Relaxed structures: Fm-3m KBr(100) on F-43m Li2AgSb(100)

2 cells of KBr(100) on 2 of Li2AgSb(100), with [010] along [001]; the film is strained by +0.6% and +0.6% in the plane and +0.1% along its normal. The learned potential PET-MAD placed the film on the substrate, for up to three pairs of terminations. DFT then relaxed up to 6 Å on each side of the interface, with the rest of the substrate held and the rest of the film rigid, and the same atoms of each slab alone.

The interface (14 Ag, 12 Br, 12 K, 28 Li and 14 Sb atoms), relaxed in r2SCAN+rVV10:
80
Lattice="4.6549 4.6549 0 -4.6549 4.6549 0 0 0 56" pbc="T T F"
Li -2.327 2.336 7.536
Ag -0.003 4.668 8.076
Sb 0.046 2.131 8.835
Sb -0.046 7.2 8.839
Li 2.538 4.491 9.071
Li -2.543 4.822 9.079
Ag -2.326 2.329 10.495
Li 0.003 4.662 10.645
Ag 2.326 2.331 10.697
Li -0.001 0.008 10.75
Li -0.036 2.348 12.242
Li 0.044 6.968 12.242
Sb -2.322 4.635 12.267
Sb 2.32 4.68 12.268
Ag 0 0 13.881
Li -2.327 2.327 13.881
Li 2.327 2.327 13.881
Ag 0 4.655 13.881
Sb 0 2.327 15.527
Li -2.327 4.655 15.527
Li 2.327 4.655 15.527
Sb 0 6.982 15.527
Li 0 0 17.173
Ag -2.327 2.327 17.173
Ag 2.327 2.327 17.173
Li 0 4.655 17.173
Li 0 2.327 18.819
Sb -2.327 4.655 18.819
Sb 2.327 4.655 18.819
Li 0 6.982 18.819
Ag 0 0 20.464
Li -2.327 2.327 20.464
Li 2.327 2.327 20.464
Ag 0 4.655 20.464
Sb 0 2.327 22.11
Li -2.327 4.655 22.11
Li 2.327 4.655 22.11
Sb 0 6.982 22.11
Li 0 0 23.756
Ag -2.327 2.327 23.756
Ag 2.327 2.327 23.756
Li 0 4.655 23.756
Li -0.021 2.361 25.404
Sb -2.304 4.643 25.422
Sb 2.292 4.67 25.359
Li 0.055 6.923 25.397
Li 2.362 2.398 26.892
Ag 4.592 4.628 26.94
Ag 0.048 4.634 27.147
Li 2.349 6.91 27.054
Li -2.501 4.853 28.515
Sb 0.22 2.261 28.746
Sb -0.129 6.994 28.765
Li 2.581 4.33 28.955
Ag -2.276 2.369 29.673
Li -0.09 4.61 30.199
Br 2.139 4.675 32.065
K 0.256 1.929 32.195
Br -1.896 4.495 32.204
K 0.002 7.238 32.247
Br 0.191 2.159 35.441
K -2.078 4.543 35.448
K 2.403 4.601 35.4
Br 0.138 6.982 35.463
K 0.175 2.241 38.705
Br -2.153 4.569 38.705
Br 2.502 4.569 38.705
K 0.175 6.896 38.705
Br 0.175 2.241 41.982
K -2.153 4.569 41.982
K 2.502 4.569 41.982
Br 0.175 6.896 41.982
K 0.186 2.249 45.265
Br -2.158 4.568 45.254
Br 2.497 4.568 45.254
K 0.186 6.904 45.265
Br 0.175 2.239 48.537
K -2.152 4.569 48.52
K 2.503 4.569 48.52
Br 0.175 6.894 48.537

The strained slab of Fm-3m KBr(100) alone (12 Br and 12 K atoms), relaxed in r2SCAN+rVV10:
24
Lattice="4.6549 4.6549 0 -4.6549 4.6549 0 0 0 30.24" pbc="T T F"
Br -2.117 4.555 6.941
Br 2.529 4.567 6.925
K 0.211 2.226 6.964
K 0.205 6.893 6.958
Br 0.217 2.235 10.22
K -2.112 4.553 10.208
K 2.546 4.564 10.201
Br 0.212 6.887 10.213
K 0.207 2.235 13.483
Br -2.121 4.562 13.483
Br 2.534 4.562 13.483
K 0.207 6.889 13.483
Br 0.207 2.235 16.76
K -2.121 4.562 16.76
K 2.534 4.562 16.76
Br 0.207 6.889 16.76
K 0.218 2.243 20.043
Br -2.126 4.561 20.032
Br 2.529 4.561 20.032
K 0.218 6.897 20.043
Br 0.207 2.232 23.315
K -2.12 4.562 23.299
K 2.535 4.562 23.299
Br 0.207 6.887 23.315
